Relaxed structures: TiN(001) on N-ended MoN(11−20) (δ-MoN structure)

The metal film is strained to fit the substrate, and the learned potential PET-MAD placed it. DFT then relaxed the substrate's upper half and the film's two nearest planes, with the rest of the film rigid.

The substrate's slab alone (48 Mo and 48 N atoms), relaxed in r2SCAN+rVV10:
96
Lattice="0 -5.6299 0 19.8265 0 0 0 0 28.1094" pbc="T T F"
N 1.543 -4.289 5.5
N 6.487 -4.289 5.532
N 11.457 -4.289 5.5
N 16.401 -4.289 5.532
N 3.425 -1.473 5.532
N 8.369 -1.473 5.5
N 13.339 -1.473 5.532
N 18.282 -1.473 5.5
Mo 0.164 -2.909 5.664
Mo 5.072 -2.859 5.676
Mo 10.077 -2.909 5.664
Mo 14.985 -2.859 5.676
Mo 9.75 -0.094 5.665
Mo 19.663 -0.094 5.665
Mo 4.842 -0.044 5.676
Mo 14.755 -0.044 5.676
Mo 2.514 -5.617 6.649
Mo 12.428 -5.617 6.649
Mo 7.398 -2.8 6.65
Mo 17.311 -2.8 6.65
N 4.072 -4.188 6.889
N 13.986 -4.188 6.889
N 9.051 -4.133 6.86
N 18.964 -4.133 6.86
Mo 2.448 -2.816 6.882
Mo 12.362 -2.816 6.882
N 5.84 -1.372 6.889
N 15.754 -1.372 6.889
N 0.861 -1.318 6.861
N 10.774 -1.318 6.861
Mo 7.464 -0.001 6.88
Mo 17.377 -0.001 6.88
Mo 9.777 -5.621 8.288
Mo 19.691 -5.621 8.288
N 1.652 -4.354 8.288
N 11.565 -4.354 8.288
N 6.608 -4.176 8.288
N 16.521 -4.176 8.288
Mo 0.136 -2.806 8.288
Mo 4.957 -2.835 8.288
Mo 10.049 -2.806 8.288
Mo 14.87 -2.835 8.288
N 8.261 -1.539 8.288
N 18.174 -1.539 8.288
N 3.305 -1.361 8.288
N 13.219 -1.361 8.288
Mo 4.957 -0.02 8.288
Mo 14.87 -0.02 8.288
Mo 7.503 -5.621 9.601
Mo 17.416 -5.621 9.601
Mo 2.41 -2.806 9.601
Mo 12.324 -2.806 9.601
N 4.138 -4.174 9.745
N 14.052 -4.174 9.745
N 5.775 -1.36 9.745
N 15.688 -1.36 9.745
Mo 2.595 -5.625 9.761
Mo 12.508 -5.625 9.761
N 9.151 -4.188 9.776
N 19.064 -4.188 9.776
Mo 7.319 -2.81 9.761
Mo 17.232 -2.81 9.761
N 0.763 -1.373 9.776
N 10.676 -1.373 9.776
N 6.638 -4.322 11.148
N 16.551 -4.322 11.148
N 3.276 -1.507 11.148
N 13.189 -1.507 11.148
Mo 0.043 -5.607 11.199
Mo 4.8 -5.565 11.221
Mo 9.956 -5.607 11.199
Mo 14.714 -5.565 11.221
Mo 5.114 -2.75 11.222
Mo 9.872 -2.796 11.2
Mo 15.027 -2.75 11.222
Mo 19.785 -2.796 11.2
N 0.992 -4.233 12.443
N 10.905 -4.233 12.443
N 8.924 -1.418 12.44
N 18.837 -1.418 12.44
N 3.951 -4.158 12.51
N 13.864 -4.158 12.51
Mo 2.442 -2.831 12.482
Mo 7.405 -2.824 12.497
Mo 12.355 -2.831 12.482
Mo 17.318 -2.824 12.497
N 5.964 -1.343 12.51
N 15.877 -1.343 12.51
Mo 2.511 -0.008 12.497
Mo 7.473 -0.017 12.481
Mo 12.424 -0.008 12.497
Mo 17.386 -0.017 12.481
N 7.582 -4.263 13.701
N 17.495 -4.263 13.701
N 2.334 -1.447 13.701
N 12.248 -1.447 13.701

The strained film alone (56 N and 56 Ti atoms), relaxed in r2SCAN+rVV10:
112
Lattice="0 -5.6299 0 19.8265 0 0 0 0 28.1094" pbc="T T F"
N 0.054 -4.593 15.722
N 2.887 -4.593 15.722
N 5.719 -4.593 15.722
N 8.551 -4.593 15.722
N 11.384 -4.593 15.722
N 14.216 -4.593 15.722
N 17.049 -4.593 15.722
N 0.054 -1.778 15.722
N 2.887 -1.778 15.722
N 5.719 -1.778 15.722
N 8.551 -1.778 15.722
N 11.384 -1.778 15.722
N 14.216 -1.778 15.722
N 17.049 -1.778 15.722
Ti 1.47 -3.186 15.921
Ti 4.303 -3.186 15.921
Ti 7.135 -3.186 15.921
Ti 9.967 -3.186 15.921
Ti 12.8 -3.186 15.921
Ti 15.632 -3.186 15.921
Ti 18.465 -3.186 15.921
Ti 1.47 -0.371 15.921
Ti 4.303 -0.371 15.921
Ti 7.135 -0.371 15.921
Ti 9.967 -0.371 15.921
Ti 12.8 -0.371 15.921
Ti 15.632 -0.371 15.921
Ti 18.465 -0.371 15.921
Ti 0.054 -4.593 17.958
Ti 2.887 -4.593 17.958
Ti 5.719 -4.593 17.958
Ti 8.551 -4.593 17.958
Ti 11.384 -4.593 17.958
Ti 14.216 -4.593 17.958
Ti 17.049 -4.593 17.958
N 1.47 -3.186 17.992
N 4.303 -3.186 17.992
N 7.135 -3.186 17.992
N 9.968 -3.186 17.992
N 12.8 -3.186 17.992
N 15.632 -3.186 17.992
N 18.465 -3.186 17.992
Ti 0.054 -1.778 17.958
Ti 2.887 -1.778 17.958
Ti 5.719 -1.778 17.958
Ti 8.551 -1.778 17.958
Ti 11.384 -1.778 17.958
Ti 14.216 -1.778 17.958
Ti 17.049 -1.778 17.958
N 1.47 -0.371 17.992
N 4.303 -0.371 17.992
N 7.135 -0.371 17.992
N 9.968 -0.371 17.992
N 12.8 -0.371 17.992
N 15.632 -0.371 17.992
N 18.465 -0.371 17.992
N 0.054 -4.593 20.176
N 2.887 -4.593 20.176
N 5.719 -4.593 20.176
N 8.551 -4.593 20.176
N 11.384 -4.593 20.176
N 14.216 -4.593 20.176
N 17.049 -4.593 20.176
Ti 1.47 -3.186 20.176
Ti 4.303 -3.186 20.176
Ti 7.135 -3.186 20.176
Ti 9.968 -3.186 20.176
Ti 12.8 -3.186 20.176
Ti 15.632 -3.186 20.176
Ti 18.465 -3.186 20.176
N 0.054 -1.778 20.176
N 2.887 -1.778 20.176
N 5.719 -1.778 20.176
N 8.551 -1.778 20.176
N 11.384 -1.778 20.176
N 14.216 -1.778 20.176
N 17.049 -1.778 20.176
Ti 1.47 -0.371 20.176
Ti 4.303 -0.371 20.176
Ti 7.135 -0.371 20.176
Ti 9.968 -0.371 20.176
Ti 12.8 -0.371 20.176
Ti 15.632 -0.371 20.176
Ti 18.465 -0.371 20.176
Ti 0.054 -4.593 22.289
Ti 2.887 -4.593 22.289
Ti 5.719 -4.593 22.289
Ti 8.551 -4.593 22.289
Ti 11.384 -4.593 22.289
Ti 14.216 -4.593 22.289
Ti 17.049 -4.593 22.289
N 1.47 -3.186 22.289
N 4.303 -3.186 22.289
N 7.135 -3.186 22.289
N 9.968 -3.186 22.289
N 12.8 -3.186 22.289
N 15.632 -3.186 22.289
N 18.465 -3.186 22.289
Ti 0.054 -1.778 22.289
Ti 2.887 -1.778 22.289
Ti 5.719 -1.778 22.289
Ti 8.551 -1.778 22.289
Ti 11.384 -1.778 22.289
Ti 14.216 -1.778 22.289
Ti 17.049 -1.778 22.289
N 1.47 -0.371 22.289
N 4.303 -0.371 22.289
N 7.135 -0.371 22.289
N 9.968 -0.371 22.289
N 12.8 -0.371 22.289
N 15.632 -0.371 22.289
N 18.465 -0.371 22.289
